Relaxed structures: Ag(001) on TaN(001) (rock salt structure)

The metal film is strained to fit the substrate, and the learned potential PET-MAD placed it. DFT then relaxed the substrate's upper half and the film's two nearest planes, with the rest of the film rigid.

The substrate's slab alone (32 N and 32 Ta atoms), relaxed in r2SCAN+rVV10:
64
Lattice="6.2042 6.2042 0 -6.2042 6.2042 0 0 0 26.6097" pbc="T T F"
N -1.56 1.561 5.5
N 1.542 1.561 5.5
N -4.662 4.663 5.5
N -1.56 4.663 5.5
N 1.542 4.663 5.5
N 4.644 4.663 5.5
N -1.56 7.765 5.5
N 1.542 7.765 5.5
Ta -0.009 0.008 5.83
Ta -3.111 3.111 5.83
Ta -0.009 3.111 5.83
Ta 3.093 3.111 5.83
Ta -3.111 6.213 5.83
Ta -0.009 6.213 5.83
Ta 3.093 6.213 5.83
Ta -0.009 9.315 5.83
N 0 0 7.877
Ta -1.551 1.551 7.877
Ta 1.551 1.551 7.877
N -3.102 3.102 7.877
N 0 3.102 7.877
N 3.102 3.102 7.877
Ta -4.653 4.653 7.877
Ta -1.551 4.653 7.877
Ta 1.551 4.653 7.877
Ta 4.653 4.653 7.877
N -3.102 6.204 7.877
N 0 6.204 7.877
N 3.102 6.204 7.877
Ta -1.551 7.755 7.877
Ta 1.551 7.755 7.877
N 0 9.306 7.877
N -1.545 4.435 10.049
N 1.333 4.665 10.046
N -4.655 4.875 10.044
N 1.554 7.541 10.04
N -4.433 7.75 10.039
N 4.444 7.77 10.045
N -1.551 7.983 10.046
N -1.332 10.855 10.049
Ta 3.092 3.286 10.149
Ta 0.197 9.305 10.146
Ta -0.002 0.19 10.162
Ta 0.012 2.916 10.151
Ta 3.11 6.035 10.168
Ta -2.916 6.205 10.162
Ta -0.184 6.216 10.158
Ta 2.913 9.311 10.164
Ta 1.529 1.556 12.115
Ta -4.606 4.647 12.121
Ta -1.588 4.682 12.123
Ta 1.597 4.665 12.121
Ta 4.607 4.7 12.125
Ta -1.552 7.704 12.12
Ta 4.635 7.709 12.122
Ta 1.556 7.757 12.117
N -0.021 3.113 12.398
N 0 6.182 12.449
N -3.081 9.303 12.435
N -0.012 9.327 12.383
N 0.016 12.39 12.447
N -3.117 6.227 12.5
N 3.078 6.214 12.539
N 3.117 9.288 12.463

The substrate's slab alone (32 N and 32 Ta atoms), relaxed in r2SCAN+rVV10:
64
Lattice="6.2042 6.2042 0 -6.2042 6.2042 0 0 0 26.6097" pbc="T T F"
N -1.56 1.561 5.5
N 1.542 1.561 5.5
N -4.662 4.663 5.5
N -1.56 4.663 5.5
N 1.542 4.663 5.5
N 4.644 4.663 5.5
N -1.56 7.765 5.5
N 1.542 7.765 5.5
Ta -0.009 0.008 5.83
Ta -3.111 3.111 5.83
Ta -0.009 3.111 5.83
Ta 3.093 3.111 5.83
Ta -3.111 6.213 5.83
Ta -0.009 6.213 5.83
Ta 3.093 6.213 5.83
Ta -0.009 9.315 5.83
N 0 0 7.877
Ta -1.551 1.551 7.877
Ta 1.551 1.551 7.877
N -3.102 3.102 7.877
N 0 3.102 7.877
N 3.102 3.102 7.877
Ta -4.653 4.653 7.877
Ta -1.551 4.653 7.877
Ta 1.551 4.653 7.877
Ta 4.653 4.653 7.877
N -3.102 6.204 7.877
N 0 6.204 7.877
N 3.102 6.204 7.877
Ta -1.551 7.755 7.877
Ta 1.551 7.755 7.877
N 0 9.306 7.877
N -1.374 1.717 10.034
N -4.476 4.819 10.034
N -1.372 4.823 10.034
N 1.728 4.819 10.034
N -4.475 7.925 10.034
N -1.374 7.921 10.034
N 1.73 7.925 10.034
N -1.372 11.027 10.034
Ta -2.942 3.253 10.248
Ta -6.044 6.356 10.248
Ta 0.16 6.356 10.248
Ta -2.942 9.458 10.248
Ta 0.156 3.251 10.252
Ta -2.946 6.353 10.252
Ta 3.259 6.353 10.252
Ta 0.156 9.455 10.252
Ta 1.451 1.455 12.178
Ta -1.651 4.557 12.178
Ta 1.451 4.555 12.178
Ta 4.553 4.557 12.178
Ta -1.651 7.657 12.178
Ta 1.451 7.659 12.178
Ta 4.553 7.657 12.178
Ta 1.451 10.759 12.178
N -0.064 3.042 12.523
N 3.041 3.042 12.521
N -3.166 6.144 12.523
N -0.061 6.144 12.521
N 3.038 6.144 12.523
N 6.143 6.144 12.521
N -0.064 9.246 12.523
N 3.041 9.246 12.521

The strained film alone (36 Ag atoms), relaxed in r2SCAN+rVV10:
36
Lattice="6.2042 6.2042 0 -6.2042 6.2042 0 0 0 26.6097" pbc="T T F"
Ag -1.096 1.389 14.816
Ag -3.164 3.457 14.816
Ag 0.973 3.457 14.816
Ag -5.232 5.526 14.816
Ag -1.096 5.526 14.816
Ag 3.041 5.526 14.816
Ag -3.164 7.594 14.816
Ag 0.973 7.594 14.816
Ag -1.096 9.662 14.816
Ag 0.973 1.39 16.785
Ag -1.095 3.458 16.785
Ag 3.041 3.458 16.785
Ag -3.163 5.526 16.785
Ag 0.973 5.526 16.785
Ag 5.109 5.526 16.785
Ag -1.095 7.594 16.785
Ag 3.041 7.594 16.785
Ag 0.973 9.662 16.785
Ag -1.093 1.392 18.795
Ag -3.161 3.46 18.795
Ag 0.975 3.46 18.795
Ag -5.229 5.528 18.795
Ag -1.093 5.528 18.795
Ag 3.043 5.528 18.795
Ag -3.161 7.596 18.795
Ag 0.975 7.596 18.795
Ag -1.093 9.664 18.795
Ag 0.975 1.392 20.833
Ag -1.093 3.46 20.833
Ag 3.043 3.46 20.833
Ag -3.161 5.528 20.833
Ag 0.975 5.528 20.833
Ag 5.111 5.528 20.833
Ag -1.093 7.596 20.833
Ag 3.043 7.596 20.833
Ag 0.975 9.664 20.833
